Relaxed structures: P6322 Ni3N(10-11) on P42/mnm TaO2(110)

3 cells of Ni3N(10-11) on 4 of TaO2(110), with [01-1-1] along [1-12]; the film is strained by +2.1% and −1.5% in the plane and −0.2% along its normal. The learned potential PET-MAD placed the film on the substrate, for up to three pairs of terminations. DFT then relaxed up to 6 Å on each side of the interface, with the rest of the substrate held and the rest of the film rigid, and the same atoms of each slab alone.

The interface (24 N, 72 Ni, 64 O and 32 Ta atoms), relaxed in r2SCAN+rVV10:
192
Lattice="5.7068 6.9976 0 -5.7068 6.9976 0 0 0 38.4" pbc="T T F"
O -5.702 7.001 6.888
O -2.848 7.001 6.888
O 0.005 7.001 6.888
O 2.859 7.001 6.888
O -1.42 2.078 8.02
O 1.433 2.078 8.02
O -1.421 4.9 8.001
O 1.432 4.9 8.001
O -1.42 9.075 8.02
O 1.433 9.075 8.02
O -1.421 11.897 8.001
O 1.432 11.897 8.001
Ta -4.274 6.985 8.141
Ta -1.421 6.985 8.141
Ta 1.433 6.985 8.141
Ta 4.286 6.985 8.141
Ta -2.842 3.491 8.459
Ta 0.011 3.491 8.459
Ta -2.842 10.488 8.459
Ta 0.011 10.488 8.459
O -2.851 6.989 9.63
O 0.003 6.989 9.63
O 2.856 6.989 9.63
O 0.003 13.986 9.63
O -2.854 3.501 10.306
O -0.001 3.501 10.306
O 2.853 3.501 10.306
O -0.001 10.499 10.306
O -4.281 5.492 11.713
O -1.427 5.492 11.713
O 1.426 5.492 11.713
O 4.28 5.492 11.713
O -4.284 8.502 11.708
O -1.43 8.502 11.708
O 1.423 8.502 11.708
O 4.276 8.502 11.708
Ta 0 -0.001 11.769
Ta -1.425 3.498 11.85
Ta 1.428 3.498 11.85
Ta -2.854 6.996 11.769
Ta 0 6.996 11.769
Ta 2.853 6.996 11.769
Ta -1.425 10.495 11.85
Ta 1.428 10.495 11.85
O -2.853 3.499 13.298
O 0 3.499 13.298
O 2.853 3.499 13.298
O 0 10.496 13.298
O 0 0 13.794
O -2.853 6.997 13.794
O 0 6.997 13.794
O 2.853 6.997 13.794
O 1.496 1.945 15.237
O -1.411 4.954 15.248
O 1.378 5.037 15.22
O 1.499 12.047 15.175
O -1.437 2.024 15.328
Ta 0.081 3.481 15.309
Ta 2.781 3.504 15.309
Ta -1.432 6.988 15.277
O -1.42 9.043 15.275
O 1.371 8.954 15.252
Ta 0.078 10.517 15.268
Ta 2.777 10.484 15.252
O -1.446 11.967 15.284
Ta -4.462 6.987 15.352
Ta 1.615 6.992 15.363
Ta 4.311 6.991 15.352
O 0.014 6.98 16.548
O -2.856 6.984 16.617
O 2.859 6.975 16.878
O -0.013 13.947 16.909
O -2.9 3.619 17.208
O 0.079 10.665 17.234
O 0.023 3.469 17.296
O 2.869 3.535 17.3
O -1.371 8.455 18.391
O -1.441 5.645 18.466
O 1.401 8.517 18.615
Ta -1.552 3.69 18.662
O 1.381 5.506 18.733
O -4.311 8.472 18.735
O 4.185 8.61 18.701
Ta -1.24 10.406 18.716
Ta 1.471 3.531 18.756
O 4.244 5.444 18.79
Ta 1.458 10.468 18.761
O -4.279 5.607 18.936
Ta -2.858 7.087 18.91
Ta 0.033 7.037 19.013
Ta 5.554 7.064 19.006
Ta 2.826 7.007 19.073
O -0.052 3.587 19.938
O -2.758 10.271 19.963
O -2.809 3.685 20.2
O 0.027 10.413 20.205
Ni 4.119 8.663 20.622
Ni 4.362 5.683 20.722
Ni -4.441 6.013 20.874
Ni -1.66 6.979 20.928
Ni 0.77 7.452 21.287
Ni 0.758 2.759 21.445
Ni -2.51 4.685 21.802
Ni -2.537 9.335 21.765
Ni 2.96 7.035 21.917
Ni -0.166 0.571 22.131
Ni -0.123 10.065 22.197
Ni -0.098 5.421 22.314
N 3.946 8.524 22.431
N -1.771 10.866 22.428
Ni 2.332 4.724 22.646
N -1.777 6.172 22.565
N -4.928 6.127 22.739
Ni -3.372 7.171 22.723
Ni 2.3 9.345 22.709
N 0.678 3.862 22.893
N 0.659 8.528 22.863
Ni -0.96 12.405 23.079
Ni -1.033 3.082 23.161
Ni -1.01 7.794 23.221
Ni 1.427 11.619 23.598
Ni 1.405 2.303 23.674
Ni 1.397 6.987 23.705
Ni 3.895 7.711 24.148
Ni -1.878 10.07 24.096
Ni -1.89 5.331 24.179
Ni -5.127 6.929 24.543
Ni 0.553 4.601 24.626
Ni 0.52 9.301 24.589
Ni 2.981 5.427 25.063
Ni -2.728 7.753 25.098
Ni 2.959 10.073 25.073
N 1.298 6.173 25.34
N -4.419 8.489 25.324
N 1.29 10.848 25.304
Ni -0.353 11.676 25.526
Ni -0.349 2.328 25.568
Ni -0.355 6.992 25.576
N -2.003 6.179 25.819
N 3.712 8.513 25.804
N -1.995 10.857 25.793
Ni 2.051 3.075 26.042
Ni -3.676 5.409 26.043
Ni 2.041 7.756 26.05
Ni -1.218 4.619 26.502
Ni 4.489 6.952 26.502
Ni -1.218 9.284 26.502
Ni 1.173 5.382 26.993
Ni -4.534 7.714 26.993
Ni 1.173 10.047 26.993
Ni 3.574 4.617 27.494
Ni -2.133 6.949 27.494
Ni 3.574 9.282 27.494
Ni 0.314 3.07 27.936
Ni 0.314 7.735 27.936
Ni 0.314 12.4 27.936
N -1.352 3.844 28.186
N 4.355 6.177 28.186
N -1.352 8.509 28.186
Ni -3.008 4.643 28.414
Ni 2.698 6.976 28.414
Ni -3.008 9.308 28.414
N 1.042 1.51 28.684
N 1.042 6.175 28.684
N 1.042 10.84 28.684
Ni -0.635 5.42 28.919
Ni 5.072 7.753 28.919
Ni -0.635 10.085 28.919
Ni 1.794 4.582 29.334
Ni -3.913 6.914 29.334
Ni 1.794 9.247 29.334
Ni -1.458 3.039 29.865
Ni 4.249 5.372 29.865
Ni -1.458 7.705 29.865
Ni 0.928 2.292 30.366
Ni 0.928 6.957 30.366
Ni 0.928 11.622 30.366
Ni -2.381 5.432 30.819
Ni 3.326 7.764 30.819
Ni -2.381 10.097 30.819
N 1.664 3.858 31.083
N -4.042 6.19 31.083
N 1.664 8.523 31.083
Ni 0.016 4.558 31.243
Ni 0.016 9.223 31.243
Ni 0.016 13.888 31.243
N -1.637 3.957 31.473
N 4.07 6.289 31.473
N -1.637 8.622 31.473
Ni 2.547 5.37 31.566
Ni -3.16 7.703 31.566
Ni 2.547 10.035 31.566

The strained slab of P6322 Ni3N(10-11) alone (24 N and 72 Ni atoms), relaxed in r2SCAN+rVV10:
96
Lattice="5.7068 6.9976 0 -5.7068 6.9976 0 0 0 24" pbc="T T F"
Ni -1.554 2.649 6.66
Ni -1.554 7.315 6.661
Ni -1.554 11.979 6.66
Ni 0.813 2.955 7.138
Ni 0.814 7.62 7.139
Ni 0.813 12.285 7.139
Ni -2.56 4.694 7.572
Ni 3.148 7.027 7.572
Ni -2.56 9.36 7.572
Ni -0.111 0.796 7.935
Ni -0.111 5.461 7.935
Ni -0.111 10.126 7.935
N -1.768 6.247 8.04
N 3.939 8.58 8.041
N -1.768 10.912 8.041
Ni 2.293 4.743 8.35
Ni -3.413 7.075 8.35
Ni 2.293 9.407 8.351
N 0.659 3.922 8.616
N -5.048 6.255 8.616
N 0.659 8.587 8.616
Ni -1.011 3.165 8.961
Ni -1.011 7.83 8.961
Ni -1.011 12.495 8.961
Ni 1.449 2.333 9.396
Ni 1.449 6.998 9.396
Ni 1.449 11.663 9.396
Ni -1.856 5.477 9.852
Ni 3.851 7.809 9.853
Ni -1.856 10.142 9.852
Ni 0.553 4.673 10.345
Ni -5.154 7.005 10.345
Ni 0.553 9.337 10.345
Ni 2.982 5.477 10.804
Ni -2.725 7.809 10.804
Ni 2.982 10.142 10.804
N 1.305 6.232 11.061
N -4.402 8.565 11.061
N 1.305 10.897 11.061
Ni -0.342 2.385 11.297
Ni -0.342 7.05 11.297
Ni -0.342 11.715 11.297
N -1.994 6.239 11.525
N 3.713 8.572 11.525
N -1.994 10.904 11.525
Ni 2.051 3.137 11.778
Ni -3.655 5.47 11.778
Ni 2.051 7.803 11.778
Ni -1.217 4.677 12.234
Ni 4.49 7.01 12.234
Ni -1.217 9.342 12.234
Ni 1.174 5.44 12.725
Ni -4.533 7.772 12.725
Ni 1.174 10.105 12.725
Ni 3.576 4.674 13.226
Ni -2.131 7.007 13.226
Ni 3.576 9.339 13.226
Ni 0.315 3.127 13.668
Ni 0.315 7.793 13.668
Ni 0.315 12.457 13.668
N -1.35 3.902 13.918
N 4.356 6.235 13.918
N -1.35 8.567 13.918
Ni -3.007 4.701 14.146
Ni 2.7 7.033 14.146
Ni -3.007 9.366 14.146
N 1.044 1.568 14.416
N 1.044 6.233 14.416
N 1.044 10.898 14.416
Ni -0.633 0.813 14.651
Ni -0.633 5.478 14.651
Ni -0.633 10.143 14.651
Ni 1.796 4.639 15.066
Ni -3.911 6.972 15.066
Ni 1.796 9.304 15.066
Ni -1.456 3.097 15.597
Ni 4.251 5.43 15.597
Ni -1.456 7.762 15.597
Ni 0.93 2.35 16.098
Ni 0.93 7.015 16.098
Ni 0.93 11.68 16.098
Ni -2.379 5.49 16.551
Ni 3.327 7.822 16.551
Ni -2.379 10.155 16.551
N 1.666 3.915 16.815
N -4.041 6.248 16.815
N 1.666 8.58 16.815
Ni 0.017 4.616 16.975
Ni 0.017 9.281 16.975
Ni 0.017 13.946 16.975
N -1.636 4.014 17.206
N 4.071 6.347 17.206
N -1.636 8.68 17.206
Ni 2.549 5.428 17.298
Ni -3.158 7.761 17.298
Ni 2.549 10.093 17.298

The interface (24 N, 72 Ni, 64 O and 32 Ta atoms), relaxed in r2SCAN+rVV10:
192
Lattice="5.7068 6.9976 0 -5.7068 6.9976 0 0 0 38.4" pbc="T T F"
O -5.702 7.001 6.891
O -2.848 7.001 6.891
O 0.005 7.001 6.891
O 2.859 7.001 6.891
O -1.42 2.078 8.024
O 1.433 2.078 8.024
O -1.421 4.9 8.005
O 1.432 4.9 8.005
O -1.42 9.075 8.024
O 1.433 9.075 8.024
O -1.421 11.897 8.005
O 1.432 11.897 8.005
Ta -4.274 6.985 8.144
Ta -1.421 6.985 8.144
Ta 1.433 6.985 8.144
Ta 4.286 6.985 8.144
Ta -2.842 3.491 8.463
Ta 0.011 3.491 8.463
Ta -2.842 10.488 8.463
Ta 0.011 10.488 8.463
O -2.851 6.989 9.633
O 0.003 6.989 9.633
O 2.856 6.989 9.633
O 0.003 13.986 9.633
O -2.854 3.501 10.31
O -0.001 3.501 10.31
O 2.853 3.501 10.31
O -0.001 10.499 10.31
O -4.281 5.492 11.716
O -1.427 5.492 11.716
O 1.426 5.492 11.716
O 4.28 5.492 11.716
O -4.284 8.502 11.712
O -1.43 8.502 11.712
O 1.423 8.502 11.712
O 4.276 8.502 11.712
Ta 0 -0.001 11.773
Ta -2.854 6.996 11.773
Ta 0 6.996 11.773
Ta 2.853 6.996 11.773
Ta -1.425 3.498 11.853
Ta 1.428 3.498 11.853
Ta -1.425 10.495 11.853
Ta 1.428 10.495 11.853
O -2.853 3.499 13.301
O 0 3.499 13.301
O 2.853 3.499 13.301
O 0 10.496 13.301
O 0 0 13.798
O -2.853 6.997 13.798
O 0 6.997 13.798
O 2.853 6.997 13.798
O 1.443 1.98 15.227
O -1.395 5.118 15.235
O -1.445 11.845 15.249
O 1.444 11.947 15.211
O -1.41 1.873 15.256
Ta -2.633 3.514 15.307
Ta -0.093 3.488 15.33
Ta 2.713 3.497 15.326
O 1.419 4.999 15.278
Ta 4.177 6.923 15.338
Ta -4.18 6.976 15.342
Ta 1.513 7.022 15.338
Ta -1.513 7.072 15.326
O 1.454 9.08 15.278
O -1.421 9.166 15.272
Ta 0.097 10.511 15.273
O 0.003 7.118 16.742
O -0.007 13.882 16.801
O 2.802 6.885 16.893
O -2.798 7.085 16.904
O -0.042 10.656 17.229
O 2.594 10.65 17.199
O 0.351 3.315 17.271
O -2.794 10.458 17.31
Ta -1.407 3.445 18.145
O 4.235 8.423 18.42
O -1.345 5.385 18.455
O 1.355 8.588 18.618
Ta -0.047 0.084 18.787
O 1.438 5.409 18.795
O -4.295 5.667 18.823
Ta 0.018 6.955 18.83
Ta -1.337 10.494 18.774
Ta 1.321 10.539 18.759
Ta 1.565 3.471 18.893
O 4.233 5.61 18.882
O -1.428 8.531 18.86
Ta -2.657 6.877 18.959
Ta 2.644 7.064 18.99
O -4.212 8.285 18.974
O -2.721 3.425 19.687
O -0.12 3.293 19.774
O -2.725 10.553 20.182
O 0.05 10.799 20.246
Ni 4.205 6.244 20.747
Ni -1.394 7.78 20.911
Ni -1.577 3.576 21.151
Ni 0.978 7.516 21.285
Ni 0.681 12.188 21.452
Ni 0.679 2.892 21.644
Ni -2.575 5.936 21.799
Ni 3.228 8.296 21.773
N -4.204 6.664 22.056
N 1.586 9.038 22.079
Ni -2.632 10.604 22.073
Ni -0.059 0.583 22.231
N 1.415 4.444 22.217
Ni -0.118 5.434 22.218
Ni -0.066 9.803 22.255
N -1.73 9.006 22.405
N 3.993 6.76 22.501
N -1.771 4.468 22.639
Ni 2.317 5.97 22.619
Ni -3.398 8.23 22.584
Ni 2.265 10.61 22.785
Ni -0.997 12.184 23.25
Ni -0.971 7.527 23.299
Ni -1.036 2.845 23.364
Ni 1.448 8.267 23.748
Ni 1.377 3.59 23.827
Ni -4.291 5.925 23.755
Ni 3.824 7.487 24.237
Ni -1.858 9.799 24.218
Ni -1.894 5.179 24.306
Ni 0.561 1.291 24.653
Ni 0.557 5.976 24.695
Ni 0.543 10.619 24.678
N -1.129 11.371 24.931
N -1.12 2.04 24.982
N -1.113 6.75 24.965
Ni 2.937 5.205 25.151
Ni -2.778 7.548 25.165
Ni 2.928 9.869 25.209
N -4.429 6.743 25.426
N 1.279 9.066 25.436
N 1.287 4.42 25.463
Ni -0.38 3.621 25.714
Ni -0.386 8.302 25.7
Ni -0.383 12.942 25.672
Ni 2.07 2.848 26.142
Ni -3.663 5.187 26.141
Ni 2.054 7.512 26.134
Ni -1.249 5.932 26.633
Ni 4.457 8.264 26.633
Ni -1.249 10.597 26.633
Ni 1.145 5.17 27.119
Ni -4.562 7.502 27.119
Ni 1.145 9.835 27.119
Ni -2.122 3.611 27.577
Ni 3.585 5.944 27.577
Ni -2.122 8.277 27.577
N 1.921 6.745 27.82
N -3.786 9.077 27.82
N 1.921 11.41 27.82
Ni 0.265 2.874 28.074
Ni 0.265 7.539 28.074
Ni 0.265 12.204 28.074
N -1.384 2.04 28.307
N -1.384 6.705 28.307
N -1.384 11.37 28.307
Ni 2.637 3.645 28.583
Ni -3.069 5.977 28.583
Ni 2.637 8.31 28.583
Ni -0.631 5.115 28.987
Ni 5.076 7.447 28.987
Ni -0.631 9.78 28.987
Ni 1.792 5.939 29.456
Ni -3.915 8.272 29.456
Ni 1.792 10.604 29.456
Ni -1.437 2.821 29.998
Ni -1.437 7.486 29.998
Ni -1.437 12.151 29.998
Ni 0.896 3.55 30.642
Ni 0.896 8.215 30.642
Ni 0.896 12.88 30.642
N -0.758 4.386 30.717
N 4.948 6.718 30.717
N -0.758 9.051 30.717
Ni -2.404 5.138 30.966
Ni 3.302 7.471 30.966
Ni -2.404 9.803 30.966
Ni 0.045 1.238 31.27
Ni 0.045 5.903 31.27
N 1.689 6.671 31.254
N -4.018 9.004 31.254
Ni 0.045 10.568 31.27
N 1.689 11.336 31.254
Ni 2.497 5.1 31.558
Ni -3.21 7.433 31.558
Ni 2.497 9.765 31.558

The strained slab of P6322 Ni3N(10-11) alone (24 N and 72 Ni atoms), relaxed in r2SCAN+rVV10:
96
Lattice="5.7068 6.9976 0 -5.7068 6.9976 0 0 0 24" pbc="T T F"
Ni -1.578 3.35 6.751
Ni 4.129 5.682 6.751
Ni -1.576 8.014 6.751
Ni 0.671 2.888 7.268
Ni 0.672 7.553 7.267
Ni 0.671 12.218 7.268
Ni -2.612 5.993 7.597
Ni 3.095 8.326 7.597
Ni -2.612 10.658 7.597
N 1.452 4.408 7.744
N -4.255 6.74 7.744
N 1.452 9.073 7.744
Ni -0.161 0.595 7.909
Ni -0.161 5.261 7.909
Ni -0.161 9.925 7.909
N -1.82 4.428 8.129
N 3.887 6.76 8.129
N -1.82 9.092 8.128
Ni 2.2 5.971 8.378
Ni -3.507 8.303 8.377
Ni 2.2 10.636 8.378
Ni -1.048 2.841 9.015
Ni -1.048 7.505 9.015
Ni -1.048 12.17 9.014
Ni 1.376 3.628 9.466
Ni -4.331 5.96 9.466
Ni 1.376 8.293 9.466
Ni -1.927 5.135 9.926
Ni 3.78 7.467 9.926
Ni -1.927 9.8 9.926
Ni 0.502 1.296 10.37
Ni 0.502 5.961 10.37
Ni 0.502 10.626 10.37
N -1.181 2.037 10.648
N -1.181 6.703 10.648
N -1.181 11.367 10.648
Ni 2.884 5.216 10.864
Ni -2.823 7.549 10.863
Ni 2.884 9.881 10.864
N 1.232 4.408 11.125
N -4.475 6.741 11.125
N 1.232 9.073 11.125
Ni -0.43 3.616 11.38
Ni -0.43 8.281 11.379
Ni -0.43 12.946 11.379
Ni 2.006 2.848 11.828
Ni -3.701 5.18 11.828
Ni 2.006 7.513 11.828
Ni -1.3 5.925 12.32
Ni 4.407 8.258 12.32
Ni -1.3 10.591 12.32
Ni 1.094 5.163 12.806
Ni -4.613 7.496 12.806
Ni 1.094 9.828 12.806
Ni -2.173 3.605 13.264
Ni 3.534 5.938 13.264
Ni -2.173 8.27 13.264
N 1.87 6.738 13.507
N -3.837 9.071 13.507
N 1.87 11.403 13.507
Ni 0.214 2.867 13.761
Ni 0.214 7.532 13.761
Ni 0.214 12.197 13.761
N -1.435 2.033 13.995
N -1.435 6.698 13.995
N -1.435 11.363 13.995
Ni 2.587 3.639 14.27
Ni -3.12 5.971 14.27
Ni 2.587 8.304 14.27
Ni -0.681 5.109 14.675
Ni 5.025 7.441 14.675
Ni -0.681 9.774 14.675
Ni 1.741 5.933 15.143
Ni -3.965 8.265 15.143
Ni 1.741 10.598 15.143
Ni -1.487 2.814 15.685
Ni -1.487 7.48 15.685
Ni -1.487 12.145 15.685
Ni 0.846 3.544 16.329
Ni 0.846 8.209 16.329
Ni 0.846 12.874 16.329
N -0.809 4.38 16.404
N 4.898 6.712 16.404
N -0.809 9.045 16.404
Ni -2.455 5.132 16.654
Ni 3.252 7.464 16.654
Ni -2.455 9.797 16.654
N 1.639 6.665 16.941
N -4.068 8.997 16.941
N 1.639 11.33 16.941
Ni -0.006 1.231 16.958
Ni -0.006 5.896 16.958
Ni -0.006 10.561 16.958
Ni 2.446 5.094 17.245
Ni -3.261 7.426 17.245
Ni 2.446 9.759 17.245

The interface (24 N, 72 Ni, 64 O and 32 Ta atoms), relaxed in r2SCAN+rVV10:
192
Lattice="5.7068 6.9976 0 -5.7068 6.9976 0 0 0 38.4" pbc="T T F"
O -5.702 7.001 6.67
O -2.848 7.001 6.67
O 0.005 7.001 6.67
O 2.859 7.001 6.67
O -1.42 2.078 7.803
O 1.433 2.078 7.803
O -1.421 4.9 7.784
O 1.432 4.9 7.784
O -1.42 9.075 7.803
O 1.433 9.075 7.803
O -1.421 11.897 7.784
O 1.432 11.897 7.784
Ta -4.274 6.985 7.924
Ta -1.421 6.985 7.924
Ta 1.433 6.985 7.924
Ta 4.286 6.985 7.924
Ta -2.842 3.491 8.242
Ta 0.011 3.491 8.242
Ta -2.842 10.488 8.242
Ta 0.011 10.488 8.242
O -2.851 6.989 9.413
O 0.003 6.989 9.413
O 2.856 6.989 9.413
O 0.003 13.986 9.413
O -2.854 3.501 10.089
O -0.001 3.501 10.089
O 2.853 3.501 10.089
O -0.001 10.499 10.089
O -4.281 5.492 11.496
O -1.427 5.492 11.496
O 1.426 5.492 11.496
O 4.28 5.492 11.496
O -4.284 8.502 11.491
O -1.43 8.502 11.491
O 1.423 8.502 11.491
O 4.276 8.502 11.491
Ta 0 -0.001 11.552
Ta -1.425 3.498 11.633
Ta 1.428 3.498 11.633
Ta -2.854 6.996 11.552
Ta 0 6.996 11.552
Ta 2.853 6.996 11.552
Ta -1.425 10.495 11.633
Ta 1.428 10.495 11.633
O -2.853 3.499 13.081
O 0 3.499 13.081
O 2.853 3.499 13.081
O 0 10.496 13.081
O 0 0 13.577
O -2.853 6.997 13.577
O 0 6.997 13.577
O 2.853 6.997 13.577
O -1.374 1.953 15.004
O 1.43 2.052 15.02
Ta -0.091 3.517 15.045
O -1.505 5.048 15.03
O 1.419 4.985 15.03
O -1.501 8.949 15.021
Ta -2.756 10.518 15.037
O 1.427 11.947 15.043
O -1.362 12.052 15.006
Ta -2.785 3.487 15.079
Ta -4.276 7.016 15.082
Ta -1.271 7.001 15.123
Ta 1.388 6.988 15.135
O 1.428 9.017 15.055
Ta -0.079 10.486 15.066
Ta 4.096 7.002 15.164
O 0.004 0.016 16.345
O -2.876 6.994 16.412
O 2.832 6.992 16.632
O -0.032 7.018 16.682
O 0.071 3.516 17.021
O 2.74 3.611 16.982
O 0.02 10.427 17.041
O 2.869 10.416 17.06
O 4.314 5.574 18.337
O -1.519 8.521 18.37
Ta -1.542 10.509 18.436
Ta -1.317 3.415 18.465
Ta 1.478 3.436 18.513
O -4.307 5.449 18.485
O -1.448 5.423 18.482
O 4.325 8.374 18.496
Ta 1.391 10.403 18.507
O -4.337 8.421 18.629
O 1.437 8.357 18.581
O 1.387 5.65 18.722
Ta -2.869 6.936 18.834
Ta -0.171 7.003 18.763
Ta 2.917 6.955 19.015
Ta 0.037 13.893 19.023
O -0.04 10.418 19.7
O 2.871 10.365 19.696
O 0.031 3.555 19.839
O 2.868 3.638 19.954
N 4.418 6.821 20.653
Ni 3.558 5.117 21.012
Ni -2.057 7.353 21.024
Ni 0.28 8.05 21.314
Ni 3.426 9.701 21.383
Ni 0.223 12.876 21.391
Ni 2.686 7.31 21.506
Ni 0.172 3.517 21.707
N -1.313 8.932 21.654
Ni -3.053 5.234 21.841
Ni -3 9.686 21.818
N -1.493 4.312 21.858
Ni -0.591 1.08 22.038
N 1.078 6.637 22.107
N 0.995 11.411 22.12
N 1.01 1.983 22.172
Ni -0.588 5.849 22.29
Ni -0.628 10.528 22.303
Ni 1.862 5.142 22.827
Ni -3.876 7.461 22.776
Ni 1.659 9.869 22.883
Ni 4.187 5.837 23.329
Ni -1.46 8.226 23.341
Ni -1.532 3.502 23.461
Ni 0.94 7.426 23.765
Ni 0.868 12.144 23.809
Ni 0.922 2.732 23.852
Ni 3.338 8.225 24.091
Ni -2.357 10.559 24.238
Ni -2.374 5.919 24.273
N 1.694 4.34 24.506
N -4.04 6.692 24.497
N 1.674 8.99 24.502
Ni 0.001 0.493 24.68
Ni 0.027 5.144 24.721
Ni 0.015 9.824 24.77
N 4.056 6.708 24.938
N -1.632 9.007 25.018
N -1.632 4.372 25.054
Ni 2.406 5.922 25.242
Ni -3.302 8.235 25.249
Ni 2.402 10.559 25.255
Ni -0.855 2.785 25.711
Ni -0.849 7.445 25.687
Ni -0.868 12.142 25.698
Ni 1.543 3.559 26.185
Ni -4.163 5.891 26.185
Ni 1.543 8.224 26.185
Ni -1.765 5.119 26.688
Ni 3.942 7.452 26.688
Ni -1.765 9.784 26.688
Ni 0.671 1.247 27.121
Ni 0.671 5.912 27.121
Ni 0.671 10.577 27.121
N -0.995 2.032 27.371
N -0.995 6.698 27.371
N -0.995 11.363 27.371
Ni 3.059 5.171 27.625
Ni -2.648 7.503 27.625
Ni 3.059 9.836 27.625
N 1.412 4.334 27.852
N -4.295 6.667 27.852
N 1.412 8.999 27.852
Ni -0.273 3.595 28.129
Ni -0.273 8.26 28.129
Ni -0.273 12.925 28.129
Ni 2.163 2.762 28.57
Ni -3.544 5.094 28.57
Ni 2.163 7.427 28.57
Ni -1.135 5.93 29.038
Ni 4.572 8.263 29.038
Ni -1.135 10.595 29.038
Ni 1.306 5.11 29.498
Ni -4.401 7.442 29.498
Ni 1.306 9.775 29.498
Ni -1.96 3.596 30.121
Ni 3.747 5.929 30.121
Ni -1.96 8.261 30.121
N 2.054 6.718 30.344
N -3.653 9.051 30.344
N 2.054 11.383 30.344
Ni 0.396 2.874 30.588
Ni 0.396 7.539 30.588
Ni 0.396 12.204 30.588
N -1.222 2.029 30.779
N -1.222 6.694 30.779
N -1.222 11.359 30.779
Ni 2.833 3.609 30.924
Ni -2.874 5.941 30.924
Ni 2.833 8.274 30.924
Ni -0.425 5.153 31.216
Ni 5.282 7.485 31.216
Ni -0.425 9.818 31.216
Ni 1.813 5.661 31.748
Ni -3.894 7.993 31.748
Ni 1.813 10.326 31.748

The strained slab of P6322 Ni3N(10-11) alone (24 N and 72 Ni atoms), relaxed in r2SCAN+rVV10:
96
Lattice="5.7068 6.9976 0 -5.7068 6.9976 0 0 0 24" pbc="T T F"
Ni -2.203 2.775 6.747
Ni 3.504 5.108 6.747
Ni -2.203 7.44 6.747
Ni 0.236 3.555 7.04
Ni 0.236 8.22 7.04
Ni 0.236 12.885 7.04
N -1.403 4.329 7.085
N 4.303 6.662 7.085
N -1.403 8.994 7.085
Ni -3.015 5.131 7.378
Ni 2.692 7.464 7.378
Ni -3.015 9.796 7.378
N 1.035 2.043 7.588
N 1.035 6.708 7.588
N 1.035 11.373 7.588
Ni -0.611 1.212 7.681
Ni -0.611 5.878 7.681
Ni -0.611 10.543 7.681
Ni 1.735 5.164 8.317
Ni -3.972 7.496 8.317
Ni 1.735 9.829 8.317
Ni -1.488 3.596 8.861
Ni 4.218 5.929 8.861
Ni -1.488 8.261 8.861
Ni 0.915 2.786 9.319
Ni 0.915 7.451 9.318
Ni 0.915 12.116 9.319
Ni -2.359 5.973 9.733
Ni 3.348 8.306 9.733
Ni -2.359 10.638 9.733
N 1.663 4.368 10.006
N -4.044 6.701 10.006
N 1.663 9.033 10.006
Ni 0.018 0.548 10.223
Ni 0.018 5.213 10.223
Ni 0.018 9.878 10.223
N -1.635 4.415 10.491
N 4.072 6.748 10.491
N -1.635 9.08 10.491
Ni 2.411 5.941 10.726
Ni -3.296 8.273 10.726
Ni 2.411 10.606 10.726
Ni -0.858 2.845 11.198
Ni -0.858 7.51 11.198
Ni -0.858 12.175 11.198
Ni 1.543 3.595 11.681
Ni -4.164 5.928 11.681
Ni 1.543 8.26 11.681
Ni -1.765 5.155 12.184
Ni 3.942 7.488 12.184
Ni -1.765 9.82 12.184
Ni 0.671 1.283 12.618
Ni 0.671 5.948 12.618
Ni 0.671 10.613 12.618
N -0.995 2.069 12.868
N -0.995 6.734 12.868
N -0.995 11.399 12.868
Ni 3.059 5.207 13.121
Ni -2.648 7.54 13.121
Ni 3.059 9.872 13.121
N 1.411 4.37 13.348
N -4.295 6.703 13.348
N 1.411 9.035 13.348
Ni -0.274 3.631 13.626
Ni -0.274 8.296 13.626
Ni -0.274 12.961 13.626
Ni 2.163 2.798 14.067
Ni -3.544 5.13 14.067
Ni 2.163 7.463 14.067
Ni -1.135 5.966 14.535
Ni 4.572 8.299 14.535
Ni -1.135 10.632 14.535
Ni 1.306 5.146 14.994
Ni -4.401 7.479 14.994
Ni 1.306 9.811 14.994
Ni -1.961 3.632 15.618
Ni 3.746 5.965 15.618
Ni -1.961 8.297 15.618
N 2.053 6.755 15.84
N -3.654 9.087 15.84
N 2.053 11.42 15.84
Ni 0.395 2.91 16.084
Ni 0.395 7.575 16.084
Ni 0.395 12.24 16.084
N -1.223 2.065 16.276
N -1.223 6.73 16.276
N -1.223 11.395 16.276
Ni 2.833 3.645 16.42
Ni -2.874 5.978 16.42
Ni 2.833 8.31 16.42
Ni -0.425 0.524 16.713
Ni -0.425 5.189 16.713
Ni -0.425 9.854 16.713
Ni 1.812 5.697 17.245
Ni -3.894 8.029 17.245
Ni 1.812 10.362 17.245
